Relaxed surfaces of GaAlO3 (R-3)

Miller indices refer to the conventional cell with roughly a = 4.9 Å, c = 13.2 Å. A slab's termination, or an adsorbate's site, needn't be the most stable one. Unless it was free, the lattice is the bulk crystal's, which may come from another functional.

A (0001) slab with F added as an adsorbate (12 Al, 1 F, 12 Ga and 36 O atoms, net moment 1 μB), relaxed in r2SCAN with the first 33 atoms held:
61
Lattice="0 8.4325 0 -7.3028 4.2163 0 0 0 22.103" pbc="T T F"
Ga 0 0 6.35
Ga -2.434 4.216 6.35
Ga -4.869 8.433 6.35
O -0.912 1.506 6.517
O -3.282 2.673 6.517
O -5.542 4.253 6.517
O -0.674 4.253 6.517
O -3.346 5.722 6.517
O -5.717 6.89 6.517
O -0.848 6.89 6.517
O -3.108 8.469 6.517
O -5.781 9.939 6.517
Al -4.869 2.811 7.402
Al 0 2.811 7.402
Al -2.434 7.027 7.402
Al -2.434 1.405 7.645
Al -4.869 5.622 7.645
Al 0 5.622 7.645
O -1.51 2.777 8.642
O -4.143 4.135 8.642
O -6.518 5.737 8.642
O -1.65 5.737 8.642
O -3.944 6.993 8.642
O -6.577 8.352 8.642
O -1.709 8.352 8.642
O -4.084 9.953 8.642
O -6.378 11.209 8.642
Ga 0 0 9.52
Ga -2.434 4.216 9.52
Ga -4.869 8.433 9.52
Ga -4.869 2.811 10.083
Ga 0 2.811 10.083
Ga -2.434 7.027 10.083
O -0.784 1.273 10.931
O -0.939 4.259 10.931
O -5.579 7.116 10.931
O -3.162 2.893 10.961
O -5.794 4.247 10.96
O -3.226 5.507 10.959
O -0.723 7.1 10.96
O -3.354 8.472 10.96
O -5.65 9.723 10.96
Al -4.88 5.634 11.949
Al -0.006 5.603 11.949
Al -2.416 1.409 11.952
Al -0.005 0.002 12.195
Al -2.428 4.218 12.196
Al -4.868 8.425 12.195
O -1.694 2.777 13.022
O -6.428 5.577 13.017
O -6.485 8.507 13.02
O -4.028 4.355 13.093
O -1.523 5.522 13.08
O -4.192 6.989 13.079
O -1.587 8.566 13.08
O -3.952 9.741 13.094
O -6.625 11.198 13.093
Ga -4.867 2.81 13.289
Ga -2.434 7.026 13.291
Ga -0.003 2.807 13.786
F -7.299 7.021 15.527

A (0001) slab with F added as an adsorbate (12 Al, 1 F, 12 Ga and 36 O atoms, net moment 1 μB), relaxed in HSE06+D4 with the first 33 atoms held:
61
Lattice="0 8.4325 0 -7.3028 4.2163 0 0 0 22.103" pbc="T T F"
Ga 0 0 6.35
Ga -2.434 4.216 6.35
Ga -4.869 8.433 6.35
O -0.912 1.506 6.517
O -3.282 2.673 6.517
O -5.542 4.253 6.517
O -0.674 4.253 6.517
O -3.346 5.722 6.517
O -5.717 6.89 6.517
O -0.848 6.89 6.517
O -3.108 8.469 6.517
O -5.781 9.939 6.517
Al -4.869 2.811 7.402
Al 0 2.811 7.402
Al -2.434 7.027 7.402
Al -2.434 1.405 7.645
Al -4.869 5.622 7.645
Al 0 5.622 7.645
O -1.51 2.777 8.642
O -4.143 4.135 8.642
O -6.518 5.737 8.642
O -1.65 5.737 8.642
O -3.944 6.993 8.642
O -6.577 8.352 8.642
O -1.709 8.352 8.642
O -4.084 9.953 8.642
O -6.378 11.209 8.642
Ga 0 0 9.52
Ga -2.434 4.216 9.52
Ga -4.869 8.433 9.52
Ga -4.869 2.811 10.083
Ga 0 2.811 10.083
Ga -2.434 7.027 10.083
O -0.762 1.26 10.912
O -3.153 2.885 10.946
O -0.926 4.263 10.895
O -0.712 7.102 10.926
O -3.339 8.468 10.937
O -5.631 9.702 10.931
O -5.77 4.241 10.958
O -3.213 5.513 10.962
O -5.607 7.129 11
Al -0.007 5.62 11.832
Al -2.378 1.407 11.931
Al -4.861 5.604 12.002
Al -7.27 4.204 12.179
Al -2.386 4.181 12.186
Al -4.767 8.42 12.16
O -6.481 8.38 12.88
O -1.696 2.738 13.005
O -1.459 5.49 13.041
O -1.559 8.535 13.048
O -6.589 11.125 13.02
O -3.974 4.34 13.079
O -6.382 5.49 13.061
O -4.146 6.984 13.069
O -3.943 9.721 13.068
Ga -4.833 2.809 13.23
Ga -2.385 6.982 13.251
Ga -0.055 2.629 13.756
F -7.218 7.189 15.458

A (0001) slab (12 Al, 12 Ga and 36 O atoms), relaxed in HSE06+D4 with the first 33 atoms held:
60
Lattice="0 8.4325 0 -7.3028 4.2163 0 0 0 22.103" pbc="T T F"
Ga 0 0 6.35
Ga -2.434 4.216 6.35
Ga -4.869 8.433 6.35
O -0.912 1.506 6.517
O -3.282 2.673 6.517
O -5.542 4.253 6.517
O -0.674 4.253 6.517
O -3.346 5.722 6.517
O -5.717 6.89 6.517
O -0.848 6.89 6.517
O -3.108 8.469 6.517
O -5.781 9.939 6.517
Al -4.869 2.811 7.402
Al 0 2.811 7.402
Al -2.434 7.027 7.402
Al -2.434 1.405 7.645
Al -4.869 5.622 7.645
Al 0 5.622 7.645
O -1.51 2.777 8.642
O -4.143 4.135 8.642
O -6.518 5.737 8.642
O -1.65 5.737 8.642
O -3.944 6.993 8.642
O -6.577 8.352 8.642
O -1.709 8.352 8.642
O -4.084 9.953 8.642
O -6.378 11.209 8.642
Ga 0 0 9.52
Ga -2.434 4.216 9.52
Ga -4.869 8.433 9.52
Ga -4.869 2.811 10.083
Ga 0 2.811 10.083
Ga -2.434 7.027 10.083
O -0.783 1.29 10.946
O -3.16 2.893 10.946
O -5.794 4.249 10.946
O -0.925 4.249 10.946
O -3.217 5.506 10.946
O -5.594 7.109 10.946
O -0.726 7.109 10.946
O -3.36 8.465 10.946
O -5.651 9.723 10.946
Al -2.434 1.405 11.936
Al -4.869 5.622 11.936
Al 0 5.622 11.936
Al 0 0 12.182
Al -2.434 4.216 12.182
Al -4.869 8.433 12.182
O -1.759 2.773 13.056
O -4.022 4.353 13.056
O -6.391 5.523 13.056
O -1.522 5.523 13.056
O -4.193 6.989 13.056
O -6.456 8.569 13.056
O -1.588 8.569 13.056
O -3.956 9.739 13.056
O -6.627 11.205 13.056
Ga -4.869 2.811 13.21
Ga 0 2.811 13.21
Ga -2.434 7.027 13.21
